Relaxed structures: Immm Li2PdO2(011) on P63/mmc MoSe2(0001)

4 cells of Li2PdO2(011) on 6 of MoSe2(0001), with [3-11] along [11-20]; the film is strained by +0.2% and −3.9% in the plane and +2.1% along its normal. The learned potential PET-MAD placed the film on the substrate, for up to three pairs of terminations. DFT then relaxed up to 6 Å on each side of the interface, with the rest of the substrate held and the rest of the film rigid, and the same atoms of each slab alone.

The interface (56 Li, 24 Mo, 56 O, 28 Pd and 48 Se atoms), relaxed in r2SCAN+rVV10:
212
Lattice="-6.6199 0 0 1.655 -8.5995 0 0 0 64" pbc="T T F"
Se -3.305 -7.644 7.673
Se 0.005 -7.644 7.673
Se -4.96 -4.778 7.673
Se -1.65 -4.778 7.673
Se -3.305 -1.911 7.673
Se 0.005 -1.911 7.673
Mo -4.962 -6.689 9.328
Mo -1.652 -6.689 9.328
Mo -3.307 -3.823 9.328
Mo 0.003 -3.823 9.328
Mo -4.962 -0.956 9.328
Mo -1.652 -0.956 9.328
Se -3.308 -7.646 10.977
Se 0.002 -7.646 10.977
Se -4.962 -4.779 10.977
Se -1.653 -4.779 10.977
Se -3.307 -1.913 10.977
Se 0.002 -1.913 10.977
Se -4.965 -6.689 14.262
Se -1.655 -6.689 14.262
Se -3.31 -3.822 14.262
Se 0 -3.822 14.262
Se -4.965 -0.956 14.262
Se -1.655 -0.956 14.262
Mo -3.31 -7.644 15.921
Mo 0 -7.644 15.921
Mo -4.965 -4.777 15.921
Mo -1.655 -4.777 15.921
Mo -3.31 -1.911 15.921
Mo 0 -1.911 15.921
Se -4.965 -6.689 17.581
Se -1.655 -6.689 17.581
Se -3.31 -3.822 17.581
Se 0 -3.822 17.581
Se -4.965 -0.956 17.581
Se -1.655 -0.956 17.581
Se -3.31 -7.644 20.825
Se 0 -7.644 20.825
Se -4.965 -4.777 20.825
Se -1.655 -4.777 20.825
Se -3.31 -1.911 20.825
Se 0 -1.911 20.825
Mo -4.965 -6.689 22.484
Mo -1.655 -6.689 22.484
Mo -3.31 -3.822 22.484
Mo 0 -3.822 22.484
Mo -4.965 -0.956 22.484
Mo -1.655 -0.956 22.484
Se -3.31 -7.644 24.143
Se 0 -7.644 24.143
Se -4.965 -4.777 24.143
Se -1.655 -4.777 24.143
Se -3.31 -1.911 24.143
Se 0 -1.911 24.143
Se -4.948 -6.688 27.364
Se -1.648 -6.682 27.377
Se -3.297 -3.817 27.377
Se 0.012 -3.823 27.366
Se -4.946 -0.952 27.369
Se -1.648 -0.955 27.371
Mo -3.306 -7.648 29.033
Mo 0.019 -7.635 29.019
Mo -4.955 -4.782 29.024
Mo -1.643 -4.768 29.032
Mo -3.305 -1.908 29.038
Mo 0.019 -1.909 29.015
Se -4.957 -6.688 30.691
Se -1.638 -6.686 30.675
Se -3.302 -3.824 30.696
Se 0.016 -3.816 30.678
Se -4.958 -0.956 30.7
Se -1.634 -0.949 30.666
Li -1.791 -7.127 33.311
Li -3.854 -4.977 33.288
Li -5.927 -2.833 33.288
Li -1.38 -0.679 33.312
O -3.646 -6.814 33.698
O -5.71 -4.673 33.691
O -1.164 -2.521 33.678
O -3.237 -0.364 33.685
Pd 1.021 -6.611 34.239
Pd -1.045 -4.459 34.23
Pd -3.117 -2.308 34.222
Pd -5.187 -0.158 34.234
O 1.146 -8.545 34.825
O -0.919 -6.39 34.825
O -2.986 -4.24 34.813
O -5.059 -2.095 34.811
Li -0.802 -8.299 35.324
Li -2.866 -6.144 35.324
Li -4.931 -3.998 35.319
Li -0.385 -1.854 35.319
Li 1.35 -8.354 36.724
Li -0.718 -6.203 36.726
Li -2.787 -4.05 36.721
Li -4.856 -1.902 36.719
O -0.602 -8.118 37.207
O -2.671 -5.966 37.206
O -4.739 -3.818 37.203
O -0.188 -1.669 37.204
Pd -2.545 -7.903 37.775
Pd -4.614 -5.753 37.775
Pd -0.062 -3.604 37.774
Pd -2.131 -1.454 37.775
O -4.488 -7.69 38.347
O 0.063 -5.54 38.347
O -2.006 -3.39 38.347
O -4.075 -1.24 38.347
Li 0.189 -7.435 38.824
Li -1.879 -5.285 38.824
Li -3.948 -3.136 38.824
Li -6.017 -0.986 38.824
Li -4.281 -7.472 40.251
Li 0.27 -5.322 40.251
Li -1.798 -3.172 40.251
Li -3.867 -1.022 40.251
O 0.395 -7.215 40.728
O -1.674 -5.065 40.728
O -3.743 -2.915 40.728
O -5.811 -0.765 40.728
Pd -1.548 -6.994 41.301
Pd -3.617 -4.844 41.301
Pd -5.685 -2.694 41.301
Pd -1.134 -0.544 41.301
O -3.487 -6.771 41.876
O -5.555 -4.622 41.876
O -1.004 -2.472 41.876
O -3.073 -0.322 41.876
Li 1.191 -6.517 42.353
Li -0.878 -4.367 42.353
Li -2.947 -2.217 42.353
Li -5.015 -0.067 42.353
Li -3.279 -6.554 43.78
Li -5.348 -4.404 43.78
Li -0.797 -2.254 43.78
Li -2.866 -0.104 43.78
O -3.155 -8.446 44.257
O -5.224 -6.296 44.257
O -0.672 -4.146 44.257
O -2.741 -1.996 44.257
Pd 1.522 -8.225 44.83
Pd -0.546 -6.075 44.83
Pd -2.615 -3.926 44.83
Pd -4.684 -1.776 44.83
O -0.416 -8.003 45.406
O -2.485 -5.853 45.406
O -4.554 -3.703 45.406
O -0.003 -1.553 45.406
Li -2.359 -7.748 45.882
Li -4.428 -5.599 45.882
Li 0.124 -3.449 45.882
Li -1.945 -1.299 45.882
Li -0.209 -7.785 47.309
Li -2.278 -5.635 47.309
Li -4.346 -3.485 47.309
Li 0.205 -1.335 47.309
O -2.153 -7.528 47.786
O -4.222 -5.378 47.786
O 0.329 -3.228 47.786
O -1.74 -1.078 47.786
Pd -4.096 -7.307 48.359
Pd 0.455 -5.157 48.359
Pd -1.613 -3.007 48.359
Pd -3.682 -0.857 48.359
O 0.585 -7.085 48.934
O -1.484 -4.935 48.934
O -3.552 -2.785 48.934
O -5.621 -0.635 48.934
Li -1.357 -6.83 49.411
Li -3.426 -4.68 49.411
Li -5.495 -2.53 49.411
Li -0.944 -0.38 49.411
Li 0.792 -6.867 50.838
Li -1.276 -4.717 50.838
Li -3.345 -2.567 50.838
Li -5.414 -0.417 50.838
O -1.152 -6.609 51.315
O -3.221 -4.459 51.315
O -5.289 -2.309 51.315
O -0.738 -0.16 51.315
Pd -1.026 -8.546 51.886
Pd -3.095 -6.396 51.886
Pd -5.164 -4.246 51.886
Pd -0.613 -2.096 51.886
O -2.967 -8.331 52.457
O -5.036 -6.181 52.457
O -0.484 -4.031 52.457
O -2.553 -1.881 52.457
Li -4.921 -8.097 52.923
Li -0.37 -5.947 52.923
Li -2.438 -3.797 52.923
Li -4.507 -1.647 52.923
Li -2.784 -8.17 54.336
Li -4.853 -6.02 54.336
Li -0.301 -3.87 54.336
Li -2.37 -1.72 54.336
O -4.747 -7.936 54.825
O -0.195 -5.786 54.825
O -2.264 -3.636 54.825
O -4.333 -1.486 54.825
Pd -0.071 -7.721 55.413
Pd -2.14 -5.571 55.413
Pd -4.208 -3.421 55.413
Pd -6.277 -1.272 55.413
O -2.021 -7.511 55.983
O -4.09 -5.362 55.983
O 0.461 -3.212 55.983
O -1.608 -1.062 55.983
Li -3.871 -7.192 56.34
Li 0.68 -5.042 56.34
Li -1.389 -2.893 56.34
Li -3.458 -0.743 56.34

The strained slab of Immm Li2PdO2(011) alone (56 Li, 56 O and 28 Pd atoms), relaxed in r2SCAN+rVV10:
140
Lattice="-6.6199 0 0 1.655 -8.5995 0 0 0 38.4" pbc="T T F"
Li -1.769 -7.113 7.691
Li -3.839 -4.964 7.691
Li -5.907 -2.813 7.691
Li -1.356 -0.663 7.691
O -3.619 -6.794 8.047
O -5.689 -4.644 8.046
O -1.137 -2.495 8.046
O -3.206 -0.345 8.047
Pd 1.05 -6.584 8.618
Pd -1.019 -4.434 8.617
Pd -3.088 -2.285 8.618
Pd -5.156 -0.134 8.617
O 1.173 -8.52 9.206
O -0.895 -6.37 9.205
O -2.964 -4.22 9.206
O -5.032 -2.07 9.206
Li -0.785 -8.288 9.694
Li -2.852 -6.137 9.694
Li -4.92 -3.988 9.694
Li -0.37 -1.839 9.695
Li 1.349 -8.361 11.108
Li -0.719 -6.21 11.108
Li -2.788 -4.061 11.109
Li -4.856 -1.91 11.108
O -0.607 -8.127 11.574
O -2.676 -5.977 11.574
O -4.744 -3.827 11.574
O -0.192 -1.677 11.574
Pd -2.547 -7.912 12.145
Pd -4.616 -5.761 12.145
Pd -0.064 -3.612 12.146
Pd -2.133 -1.462 12.145
O -4.49 -7.698 12.716
O 0.061 -5.548 12.716
O -2.008 -3.398 12.716
O -4.077 -1.248 12.716
Li 0.187 -7.443 13.193
Li -1.882 -5.293 13.193
Li -3.95 -3.143 13.193
Li -6.019 -0.994 13.193
Li -4.283 -7.48 14.62
Li 0.268 -5.33 14.62
Li -1.8 -3.18 14.62
Li -3.869 -1.03 14.62
O 0.393 -7.222 15.097
O -1.676 -5.072 15.097
O -3.745 -2.923 15.097
O -5.814 -0.773 15.097
Pd -1.55 -7.002 15.671
Pd -3.619 -4.852 15.671
Pd -5.687 -2.702 15.671
Pd -1.136 -0.552 15.671
O -3.489 -6.779 16.246
O -5.558 -4.63 16.246
O -1.006 -2.48 16.246
O -3.075 -0.33 16.246
Li 1.189 -6.525 16.722
Li -0.88 -4.375 16.722
Li -2.949 -2.225 16.722
Li -5.017 -0.075 16.722
Li -3.281 -6.562 18.149
Li -5.35 -4.412 18.149
Li -0.799 -2.262 18.149
Li -2.868 -0.112 18.149
O -3.157 -8.454 18.627
O -5.226 -6.304 18.627
O -0.674 -4.154 18.627
O -2.743 -2.004 18.627
Pd 1.52 -8.233 19.2
Pd -0.548 -6.083 19.2
Pd -2.617 -3.933 19.2
Pd -4.686 -1.784 19.2
O -0.419 -8.011 19.775
O -2.487 -5.861 19.775
O -4.556 -3.711 19.775
O -0.005 -1.561 19.775
Li -2.361 -7.756 20.251
Li -4.43 -5.606 20.251
Li 0.121 -3.457 20.251
Li -1.947 -1.307 20.251
Li -0.211 -7.793 21.678
Li -2.28 -5.643 21.678
Li -4.349 -3.493 21.678
Li 0.203 -1.343 21.678
O -2.155 -7.535 22.155
O -4.224 -5.386 22.155
O 0.327 -3.236 22.155
O -1.742 -1.086 22.155
Pd -4.098 -7.315 22.729
Pd 0.453 -5.165 22.729
Pd -1.616 -3.015 22.729
Pd -3.684 -0.865 22.729
O 0.583 -7.092 23.304
O -1.486 -4.943 23.304
O -3.554 -2.793 23.304
O -5.623 -0.643 23.304
Li -1.359 -6.838 23.78
Li -3.428 -4.688 23.78
Li -5.497 -2.538 23.78
Li -0.946 -0.388 23.78
Li 0.79 -6.875 25.207
Li -1.278 -4.725 25.207
Li -3.347 -2.575 25.207
Li -5.416 -0.425 25.207
O -1.154 -6.617 25.685
O -3.223 -4.467 25.685
O -5.291 -2.317 25.685
O -0.74 -0.167 25.685
Pd -1.028 -8.553 26.255
Pd -3.097 -6.404 26.255
Pd -5.166 -4.254 26.255
Pd -0.615 -2.104 26.255
O -2.969 -8.339 26.826
O -5.038 -6.189 26.826
O -0.486 -4.039 26.826
O -2.555 -1.889 26.826
Li -4.923 -8.105 27.292
Li -0.372 -5.955 27.292
Li -2.441 -3.805 27.292
Li -4.509 -1.655 27.292
Li -2.786 -8.178 28.705
Li -4.855 -6.028 28.705
Li -0.303 -3.878 28.705
Li -2.372 -1.728 28.705
O -4.749 -7.944 29.194
O -0.198 -5.794 29.194
O -2.266 -3.644 29.194
O -4.335 -1.494 29.194
Pd -0.073 -7.729 29.782
Pd -2.142 -5.579 29.782
Pd -4.21 -3.429 29.782
Pd -6.279 -1.28 29.782
O -2.024 -7.519 30.352
O -4.092 -5.37 30.352
O 0.459 -3.22 30.352
O -1.61 -1.07 30.352
Li -3.873 -7.2 30.709
Li 0.678 -5.05 30.709
Li -1.391 -2.9 30.709
Li -3.46 -0.75 30.709
